Relaxed surfaces of CaNiN (P42/mmc)

Miller indices refer to the conventional cell with roughly a = 3.6 Å, c = 7.0 Å. A slab's termination, or an adsorbate's site, needn't be the most stable one. Unless it was free, the lattice is the bulk crystal's, which may come from another functional.

A (001) slab (8 Ca, 8 N and 8 Ni atoms), relaxed in r2SCAN:
24
Lattice="4.9844 0 0 0 4.9844 0 0 0 29.1124" pbc="T T F"
Ca 0 0 7.763
Ni 2.492 0 9.278
N 3.766 1.218 9.306
Ni 0 2.492 9.278
N 1.218 3.766 9.306
Ca 2.492 2.492 10.946
Ca 0 0 11.106
Ni 2.492 0 12.799
N 1.254 1.254 12.796
Ni 0 2.492 12.799
N 3.73 3.73 12.796
Ca 2.492 2.492 14.538
Ca 0 0 14.575
Ni 2.492 0 16.313
N 3.746 1.238 16.316
Ni 0 2.492 16.313
N 1.238 3.746 16.316
Ca 2.492 2.492 18.006
Ca 0 0 18.166
Ni 2.492 0 19.834
N 1.274 1.274 19.806
Ni 0 2.492 19.834
N 3.71 3.71 19.806
Ca 2.492 2.492 21.349

A (001) slab (4 Ca, 4 N and 4 Ni atoms), relaxed in r2SCAN with the first 6 atoms held:
12
Lattice="3.5245 0 0 0 3.5245 0 0 0 27.3508" pbc="T T F"
Ca 0 0 11.033
N 0 1.762 12.795
Ni 1.762 1.762 12.795
Ca 0 0 14.556
N 1.762 0 16.318
Ni 1.762 1.762 16.318
Ca 0 0 7.647
N 1.762 0 9.245
Ni 1.762 1.762 9.185
Ca 0 0 18.143
N 0 1.762 19.778
Ni 1.762 1.762 19.782

A (101) slab (20 Ca, 20 N and 20 Ni atoms), relaxed in r2SCAN:
60
Lattice="3.5245 0 0 0 15.757 0 0 0 30.7808" pbc="T T F"
Ni 1.762 15.574 7.97
Ca 0 12.838 8.302
Ca 0 4.821 8.45
Ni 1.762 2.299 8.898
N 0 10.443 8.938
Ni 1.762 10.462 8.946
N 0 2.389 8.951
N 1.762 6.257 9.121
N 1.762 14.245 9.094
Ca 0 7.921 9.633
Ca 0 0.104 10.005
Ni 1.762 5.504 10.732
Ni 1.762 13.43 10.664
Ca 0 3.178 11.447
Ca 0 11.042 11.364
N 0 8.653 12.096
Ni 1.762 8.653 12.105
N 1.762 12.61 12.213
Ni 1.762 0.849 12.326
N 0 0.854 12.321
N 1.762 4.711 12.315
Ca 0 6.318 13.007
Ca 0 14.2 13.028
Ni 1.762 11.802 13.764
Ni 1.762 3.946 13.88
Ca 0 9.428 14.521
Ca 0 1.603 14.664
N 1.762 10.999 15.323
N 0 7.088 15.39
Ni 1.762 7.088 15.39
N 0 14.966 15.39
Ni 1.762 14.966 15.39
N 1.762 3.177 15.457
Ca 0 12.572 16.117
Ca 0 4.747 16.26
Ni 1.762 10.23 16.901
Ni 1.762 2.373 17.017
Ca 0 7.857 17.774
Ca 0 15.733 17.753
N 1.762 9.464 18.466
N 0 13.321 18.46
Ni 1.762 13.326 18.455
N 1.762 1.565 18.568
N 0 5.522 18.685
Ni 1.762 5.522 18.675
Ca 0 10.997 19.334
Ca 0 3.133 19.417
Ni 1.762 8.671 20.049
Ni 1.762 0.746 20.116
Ca 0 14.072 20.776
Ca 0 6.254 21.148
N 1.762 7.918 21.659
N 1.762 15.688 21.687
N 0 3.733 21.843
Ni 1.762 3.713 21.835
N 0 11.786 21.83
Ni 1.762 11.876 21.883
Ca 0 9.355 22.33
Ca 0 1.337 22.478
Ni 1.762 14.358 22.811

A (102) slab (20 Ca, 20 N and 20 Ni atoms), relaxed in r2SCAN:
60
Lattice="7.049 0 0 0 9.9668 0 0 0 27.4785" pbc="T T F"
N 1.762 0.15 7.943
Ca 0.052 1.429 8.675
Ca 3.473 1.429 8.675
N 0 3.911 8.747
N 3.524 3.911 8.747
Ni 1.762 3.923 8.773
Ni 5.287 3.904 8.755
Ca 3.526 6.34 8.758
Ca 7.047 6.34 8.758
Ni 1.762 8.71 8.833
Ni 5.287 8.717 8.847
N 1.762 7.412 10.022
N 5.287 7.403 9.988
Ni 5.287 1.271 11.146
N 0.003 1.299 11.185
Ni 1.762 1.309 11.213
N 3.521 1.299 11.185
Ca 3.532 3.793 11.241
Ca 7.041 3.793 11.241
Ca 0.004 8.767 11.222
Ca 3.521 8.767 11.222
Ni 1.762 6.226 11.285
Ni 5.287 6.271 11.33
N 1.762 4.998 12.527
N 5.287 5.008 12.546
Ca 3.529 1.24 13.693
Ca 7.044 1.24 13.693
Ni 1.762 3.737 13.738
Ni 5.287 3.733 13.74
N 0 8.718 13.739
Ni 1.762 8.725 13.743
N 3.524 8.718 13.739
Ni 5.287 8.712 13.736
Ca 0.005 6.23 13.786
Ca 3.52 6.23 13.786
N 1.762 2.462 14.932
N 5.287 2.472 14.952
Ni 1.762 1.199 16.148
Ni 5.287 1.245 16.193
Ca 0.008 3.677 16.237
Ca 3.517 3.677 16.237
Ni 1.762 6.199 16.332
N 3.528 6.171 16.293
Ni 5.287 6.161 16.266
N 7.046 6.171 16.293
Ca 3.528 8.67 16.257
Ca 7.045 8.67 16.257
N 1.762 0.067 17.491
N 5.287 0.058 17.457
Ni 1.762 8.72 18.631
Ni 5.287 8.727 18.645
Ca 0.002 1.13 18.721
Ca 3.523 1.13 18.721
Ni 5.287 3.547 18.706
N 0 3.559 18.731
Ni 1.762 3.566 18.724
N 3.525 3.559 18.731
Ca 3.576 6.042 18.803
Ca 6.997 6.042 18.803
N 5.287 7.32 19.535

A (103) slab (24 Ca, 24 N and 24 Ni atoms), relaxed in r2SCAN with the first 26 atoms held:
72
Lattice="7.049 0 0 0 12.7062 0 0 0 26.747" pbc="T T F"
Ca 0 7.817 11.419
Ca 3.524 7.817 11.419
N 1.762 3.907 11.908
N 5.287 3.907 11.908
N 0 10.261 11.908
Ni 1.762 10.261 11.908
N 3.524 10.261 11.908
Ni 5.287 10.261 11.908
Ca 0 12.704 12.396
Ca 3.524 12.704 12.396
Ni 1.762 2.441 12.885
Ni 5.287 2.441 12.885
Ca 0 4.884 13.373
Ca 3.524 4.884 13.373
N 1.762 0.975 13.862
N 5.287 0.975 13.862
N 0 7.328 13.862
Ni 1.762 7.328 13.862
N 3.524 7.328 13.862
Ni 5.287 7.328 13.862
Ca 0 9.771 14.351
Ca 3.524 9.771 14.351
Ni 1.762 12.214 14.839
Ni 5.287 12.214 14.839
Ca 0 1.951 15.328
Ca 3.524 1.951 15.328
Ca 0 1.368 7.64
N 0 3.643 8.014
Ni 1.786 3.676 8.013
N 3.524 3.703 7.982
Ni 5.263 3.676 8.013
N 1.742 9.768 8.36
N 5.307 9.768 8.36
Ca 0 5.998 8.471
Ca 3.524 6.053 8.451
Ni 1.755 8.275 9.067
Ni 5.294 8.275 9.067
Ca 3.524 10.838 9.291
Ca 0 10.771 9.426
N 0 0.566 9.88
Ni 1.777 0.564 9.922
Ni 5.272 0.564 9.922
N 3.524 0.538 9.96
N 1.763 6.785 9.96
N 5.286 6.785 9.96
Ca 3.524 2.951 10.33
Ca 0 3.011 10.467
Ni 1.77 5.357 10.936
Ni 5.279 5.357 10.936
N 0 4.375 15.816
Ni 1.759 4.373 15.847
Ni 5.29 4.373 15.847
N 1.764 10.764 15.849
N 5.285 10.764 15.849
N 3.524 4.378 15.86
Ca 3.524 6.798 16.267
Ca 0 6.863 16.261
Ni 1.838 9.312 16.872
Ni 5.211 9.312 16.872
Ca 3.524 11.761 17.191
Ca 0 11.674 17.256
N 1.832 7.802 17.747
N 5.217 7.802 17.747
N 0 1.373 17.777
Ni 1.762 1.419 17.776
N 3.524 1.436 17.791
Ni 5.287 1.419 17.776
Ca 0 3.798 18.187
Ca 3.524 3.846 18.215
Ni 1.129 6.56 18.743
Ni 5.92 6.56 18.743
Ca 3.524 8.206 19.258
